Relaxed structures: Fm-3m Pt(100) on Pnma ZrPtGe(001)

10 cells of Pt(100) on 3 of ZrPtGe(001), with [001] along [010]; the film is strained by +1.8% and +1.1% in the plane and −2.3% along its normal. The learned potential PET-MAD placed the film on the substrate, for up to three pairs of terminations. DFT then relaxed up to 6 Å on each side of the interface, with the rest of the substrate held and the rest of the film rigid, and the same atoms of each slab alone.

The interface (Ge18Pt78Zr18), relaxed in r2SCAN+rVV10:
114
Lattice="3.9774 0 0 0 20.0297 0 0 0 34.56" pbc="T T F"
Ge 0.989 1.685 6.542
Pt 0.994 5.768 6.539
Ge 0.989 8.362 6.542
Pt 0.994 12.445 6.539
Ge 0.989 15.038 6.542
Pt 0.994 19.121 6.539
Zr 2.978 3.506 7.202
Zr 2.978 10.183 7.202
Zr 2.978 16.86 7.202
Zr 2.979 0.283 8.095
Zr 2.979 6.96 8.095
Zr 2.979 13.636 8.095
Ge 0.992 4.923 8.797
Ge 0.992 11.599 8.797
Ge 0.992 18.276 8.797
Pt 0.994 2.353 9.126
Pt 0.994 9.03 9.126
Pt 0.994 15.707 9.126
Pt 2.983 4.282 10.132
Pt 2.983 10.959 10.132
Pt 2.983 17.635 10.132
Ge 2.983 1.702 10.552
Ge 2.983 8.379 10.552
Ge 2.983 15.056 10.552
Zr 0.993 6.505 11.034
Zr 0.993 13.181 11.034
Zr 0.993 19.858 11.034
Zr 0.991 9.868 12.047
Zr 1.029 3.2 12.075
Zr 0.962 16.53 12.052
Ge 2.947 11.775 12.52
Ge 2.968 18.434 12.525
Ge 3.035 5.086 12.605
Pt 3.068 0.948 12.972
Pt 3.015 7.63 13.001
Pt 2.875 14.317 12.978
Pt 0.909 12.363 14.097
Pt 0.988 18.959 14.105
Pt 1.099 5.661 14.247
Ge 1.105 1.53 14.262
Ge 1.024 8.275 14.3
Ge 0.858 14.933 14.303
Zr 2.896 10.25 14.795
Zr 2.914 16.85 14.793
Zr 3.148 3.473 14.914
Zr 3.169 0.155 16.089
Zr 3.211 7.13 16.212
Zr 2.505 13.656 16.191
Ge 0.544 11.529 16.513
Ge 1.148 18.026 16.489
Pt 1.207 2.087 16.584
Ge 1.25 4.83 16.625
Pt 1.226 9.097 16.597
Pt 0.468 15.587 16.644
Pt 2.429 11.389 17.974
Pt 3.199 17.808 17.957
Pt 3.299 5.137 18.102
Pt 0.35 13.376 18.231
Pt 1.273 19.794 18.183
Pt 1.303 7.015 18.255
Pt 3.293 1.556 18.447
Pt 3.338 8.914 18.43
Pt 2.302 15.259 18.491
Pt 1.376 3.422 18.757
Pt 1.539 17.456 20.112
Pt 1.512 9.349 20.261
Pt 3.79 11.397 20.274
Pt 3.464 19.382 20.297
Pt 1.932 13.313 20.386
Pt 3.973 15.287 20.401
Pt 1.469 1.302 20.462
Pt 1.585 5.429 20.463
Pt 3.541 7.286 20.456
Pt 3.482 3.401 20.569
Pt 3.636 17.358 22.211
Pt 3.545 1.281 22.345
Pt 3.597 9.408 22.26
Pt 1.681 11.344 22.273
Pt 3.735 13.352 22.349
Pt 1.777 15.396 22.302
Pt 1.586 19.297 22.291
Pt 1.571 3.346 22.373
Pt 3.6 5.401 22.385
Pt 1.603 7.431 22.351
Pt 1.637 1.351 24.222
Pt 3.625 3.354 24.222
Pt 1.637 5.357 24.222
Pt 3.625 7.36 24.222
Pt 1.637 9.363 24.222
Pt 3.625 11.366 24.222
Pt 1.637 13.369 24.222
Pt 3.625 15.372 24.222
Pt 1.637 17.375 24.222
Pt 3.625 19.378 24.222
Pt 3.627 1.351 26.137
Pt 1.638 3.354 26.137
Pt 3.627 5.357 26.137
Pt 1.638 7.36 26.137
Pt 3.627 9.363 26.137
Pt 1.638 11.366 26.137
Pt 3.627 13.369 26.137
Pt 1.638 15.372 26.137
Pt 3.627 17.375 26.137
Pt 1.638 19.378 26.137
Pt 1.638 1.352 28.004
Pt 3.627 3.354 28.004
Pt 1.638 5.357 28.004
Pt 3.627 7.361 28.004
Pt 1.638 9.364 28.004
Pt 3.627 11.366 28.004
Pt 1.638 13.369 28.004
Pt 3.627 15.372 28.004
Pt 1.638 17.375 28.004
Pt 3.627 19.378 28.004

The strained slab of Fm-3m Pt(100) alone (Pt60), relaxed in r2SCAN+rVV10:
60
Lattice="3.9774 0 0 0 20.0297 0 0 0 23.04" pbc="T T F"
Pt 3.631 1.366 6.811
Pt 1.643 3.37 6.811
Pt 3.631 5.372 6.811
Pt 1.642 7.375 6.811
Pt 3.631 9.379 6.811
Pt 1.642 11.382 6.811
Pt 3.631 13.385 6.811
Pt 1.642 15.387 6.811
Pt 3.631 17.39 6.811
Pt 1.642 19.393 6.811
Pt 1.642 1.366 8.671
Pt 3.631 3.369 8.671
Pt 1.642 5.372 8.671
Pt 3.631 7.375 8.672
Pt 1.642 9.378 8.672
Pt 3.631 11.381 8.671
Pt 1.642 13.384 8.671
Pt 3.631 15.387 8.671
Pt 1.642 17.39 8.671
Pt 3.631 19.393 8.671
Pt 3.63 1.366 10.57
Pt 1.642 3.369 10.57
Pt 3.63 5.372 10.57
Pt 1.642 7.375 10.57
Pt 3.63 9.378 10.57
Pt 1.642 11.381 10.57
Pt 3.63 13.384 10.57
Pt 1.642 15.387 10.57
Pt 3.63 17.39 10.57
Pt 1.641 19.393 10.57
Pt 1.641 1.366 12.476
Pt 3.63 3.369 12.476
Pt 1.641 5.372 12.476
Pt 3.63 7.375 12.476
Pt 1.641 9.378 12.476
Pt 3.63 11.381 12.476
Pt 1.641 13.384 12.476
Pt 3.63 15.387 12.476
Pt 1.641 17.39 12.476
Pt 3.63 19.393 12.476
Pt 3.632 1.365 14.391
Pt 1.643 3.368 14.391
Pt 3.632 5.371 14.391
Pt 1.643 7.374 14.391
Pt 3.632 9.377 14.391
Pt 1.643 11.38 14.391
Pt 3.632 13.383 14.391
Pt 1.643 15.386 14.391
Pt 3.632 17.389 14.391
Pt 1.643 19.392 14.391
Pt 1.643 1.366 16.258
Pt 3.632 3.369 16.258
Pt 1.643 5.372 16.258
Pt 3.632 7.375 16.258
Pt 1.643 9.378 16.258
Pt 3.632 11.381 16.258
Pt 1.643 13.384 16.258
Pt 3.632 15.387 16.258
Pt 1.643 17.39 16.258
Pt 3.632 19.393 16.258

The interface (Ge18Pt78Zr18), relaxed in r2SCAN+rVV10:
114
Lattice="3.9774 0 0 0 20.0297 0 0 0 35.84" pbc="T T F"
Pt 2.984 0.665 7.003
Pt 2.984 7.341 7.003
Pt 2.984 14.018 7.003
Ge 0.994 1.848 7.609
Ge 0.994 8.525 7.609
Ge 0.994 15.201 7.609
Pt 0.995 5.584 7.806
Pt 0.995 12.261 7.806
Pt 0.995 18.937 7.806
Zr 2.984 3.595 8.39
Zr 2.984 10.271 8.39
Zr 2.984 16.948 8.39
Zr 2.981 0.109 9.542
Zr 2.981 6.786 9.542
Zr 2.981 13.463 9.542
Ge 0.995 4.817 10.113
Ge 0.995 11.493 10.113
Ge 0.995 18.17 10.113
Pt 0.998 2.219 10.248
Pt 0.998 8.895 10.248
Pt 0.998 15.572 10.248
Pt 2.985 4.268 11.445
Pt 2.985 10.945 11.445
Pt 2.985 17.621 11.445
Ge 2.985 1.726 11.832
Ge 2.985 8.402 11.832
Ge 2.985 15.079 11.832
Zr 0.995 13.177 12.336
Zr 0.995 6.451 12.372
Zr 0.995 19.826 12.396
Zr 0.996 9.84 13.223
Zr 0.996 3.086 13.438
Zr 0.995 16.468 13.37
Ge 2.984 11.754 13.774
Ge 2.983 18.358 13.884
Ge 2.984 4.945 13.997
Pt 2.984 7.58 14.191
Pt 2.984 0.931 14.329
Pt 2.983 14.275 14.268
Pt 0.995 5.675 15.371
Pt 0.996 12.271 15.362
Pt 0.995 18.905 15.387
Ge 0.995 8.331 15.49
Ge 0.995 14.832 15.648
Ge 0.995 1.632 15.82
Zr 2.984 10.138 15.9
Zr 2.984 16.722 16.2
Zr 2.984 3.503 16.722
Zr 2.984 0.095 17.219
Zr 2.984 7.432 17.199
Zr 2.984 13.318 17.271
Ge 0.995 10.924 17.742
Ge 0.995 5.582 17.791
Ge 0.995 18.09 17.802
Pt 0.995 15.434 18.002
Pt 2.984 9.716 18.66
Pt 0.995 3.579 19.015
Pt 2.984 1.895 19.091
Pt 2.984 17.564 19.078
Pt 0.995 7.829 19.2
Pt 0.995 0.074 19.273
Pt 2.984 5.626 19.253
Pt 0.995 12.639 19.334
Pt 2.984 14.374 19.629
Pt 0.995 10.067 20.91
Pt 2.984 8.063 21.148
Pt 0.995 18.062 21.107
Pt 2.983 0.01 21.211
Pt 0.995 2.025 21.204
Pt 0.995 5.971 21.232
Pt 2.983 12.018 21.167
Pt 2.983 3.959 21.3
Pt 0.995 14.25 21.403
Pt 2.984 16.242 21.386
Pt 2.983 6.133 23.146
Pt 0.995 8.131 23.103
Pt 2.983 10.073 23.055
Pt 0.995 12.025 23.11
Pt 0.995 0.07 23.152
Pt 2.983 2.028 23.163
Pt 0.995 4.078 23.183
Pt 2.983 14.069 23.195
Pt 0.995 16.191 23.235
Pt 2.983 18.182 23.18
Pt 2.984 0.097 25.057
Pt 0.995 2.1 25.057
Pt 2.984 4.103 25.057
Pt 0.995 6.106 25.057
Pt 2.984 8.109 25.057
Pt 0.995 10.112 25.057
Pt 2.984 12.115 25.057
Pt 0.995 14.117 25.057
Pt 2.984 16.12 25.057
Pt 0.995 18.123 25.057
Pt 0.996 0.096 26.972
Pt 2.985 2.099 26.972
Pt 0.996 4.102 26.972
Pt 2.985 6.105 26.972
Pt 0.996 8.108 26.972
Pt 2.985 10.111 26.972
Pt 0.996 12.114 26.972
Pt 2.985 14.117 26.972
Pt 0.996 16.12 26.972
Pt 2.985 18.123 26.972
Pt 2.985 0.097 28.839
Pt 0.997 2.1 28.839
Pt 2.985 4.103 28.839
Pt 0.997 6.106 28.839
Pt 2.985 8.109 28.839
Pt 0.997 10.112 28.839
Pt 2.985 12.115 28.839
Pt 0.997 14.118 28.839
Pt 2.985 16.121 28.839
Pt 0.997 18.123 28.839

The interface (Ge18Pt78Zr18), relaxed in r2SCAN+rVV10:
114
Lattice="3.9774 0 0 0 20.0297 0 0 0 35.84" pbc="T T F"
Ge 0.993 1.614 6.956
Ge 0.993 8.29 6.956
Ge 0.993 14.967 6.956
Zr 2.977 3.359 7.608
Zr 2.977 10.036 7.608
Zr 2.977 16.712 7.608
Zr 2.98 0.261 8.397
Zr 2.98 6.937 8.397
Zr 2.98 13.614 8.397
Ge 0.991 5.024 8.691
Ge 0.991 11.701 8.691
Ge 0.991 18.377 8.691
Pt 0.995 2.379 9.472
Pt 0.995 9.056 9.472
Pt 0.995 15.732 9.472
Pt 2.983 4.326 10.329
Pt 2.983 11.002 10.329
Pt 2.983 17.679 10.329
Ge 2.983 1.68 10.798
Ge 2.983 8.357 10.798
Ge 2.983 15.033 10.798
Zr 0.993 6.441 11.202
Zr 0.993 13.118 11.202
Zr 0.993 19.794 11.202
Zr 0.994 3.157 12.288
Zr 0.994 9.834 12.288
Zr 0.994 16.51 12.288
Ge 2.982 5.042 12.746
Ge 2.982 11.789 12.781
Ge 2.982 18.445 12.753
Pt 2.982 0.982 13.183
Pt 2.982 7.621 13.174
Pt 2.982 14.29 13.214
Pt 0.994 5.659 14.196
Pt 0.993 19.037 14.185
Ge 0.994 8.289 14.509
Pt 0.994 12.263 14.523
Ge 0.994 1.5 14.636
Ge 0.994 14.837 14.634
Zr 2.983 10.191 15.028
Zr 2.982 16.791 14.99
Zr 2.983 3.454 15.052
Zr 2.983 6.903 16.043
Ge 0.994 18.331 16.494
Ge 0.994 4.801 16.559
Zr 2.982 13.705 16.702
Pt 0.994 8.442 16.948
Pt 0.994 2.387 16.954
Ge 0.994 11.547 17.019
Pt 0.994 15.658 16.974
Zr 2.982 0.463 17.117
Pt 2.983 10.196 17.623
Pt 2.982 17.613 17.625
Pt 2.983 5.101 17.89
Pt 0.994 13.457 18.697
Pt 2.982 2.672 18.934
Pt 2.983 7.59 18.901
Pt 0.994 0.877 19.072
Pt 2.982 15.268 19.102
Pt 0.994 9.537 19.4
Pt 0.994 17.309 19.444
Pt 0.994 5.672 19.48
Pt 2.983 11.849 19.497
Pt 2.982 19.297 19.616
Pt 0.993 3.375 20.925
Pt 2.982 5.405 21.237
Pt 0.994 15.297 21.181
Pt 2.982 1.446 21.284
Pt 0.994 7.515 21.299
Pt 2.983 9.471 21.251
Pt 0.994 11.53 21.298
Pt 2.982 17.262 21.336
Pt 2.982 13.535 21.364
Pt 0.994 19.449 21.398
Pt 2.982 3.457 23.135
Pt 0.994 5.404 23.139
Pt 0.994 1.517 23.197
Pt 2.982 7.433 23.208
Pt 0.994 9.451 23.201
Pt 2.982 11.45 23.202
Pt 0.994 13.462 23.247
Pt 2.982 15.443 23.248
Pt 0.994 17.421 23.214
Pt 2.982 19.476 23.22
Pt 2.983 1.446 25.105
Pt 0.994 3.449 25.105
Pt 2.983 5.452 25.105
Pt 0.994 7.455 25.105
Pt 2.983 9.458 25.105
Pt 0.994 11.461 25.105
Pt 2.983 13.464 25.105
Pt 0.994 15.467 25.105
Pt 2.983 17.47 25.105
Pt 0.994 19.473 25.105
Pt 0.995 1.446 27.02
Pt 2.984 3.449 27.02
Pt 0.995 5.452 27.02
Pt 2.984 7.455 27.02
Pt 0.995 9.458 27.02
Pt 2.984 11.461 27.02
Pt 0.995 13.464 27.02
Pt 2.984 15.467 27.02
Pt 0.995 17.47 27.02
Pt 2.984 19.473 27.02
Pt 2.984 1.446 28.887
Pt 0.996 3.45 28.887
Pt 2.984 5.452 28.887
Pt 0.996 7.455 28.887
Pt 2.984 9.458 28.887
Pt 0.996 11.461 28.887
Pt 2.984 13.464 28.887
Pt 0.996 15.467 28.887
Pt 2.984 17.47 28.887
Pt 0.996 19.473 28.887
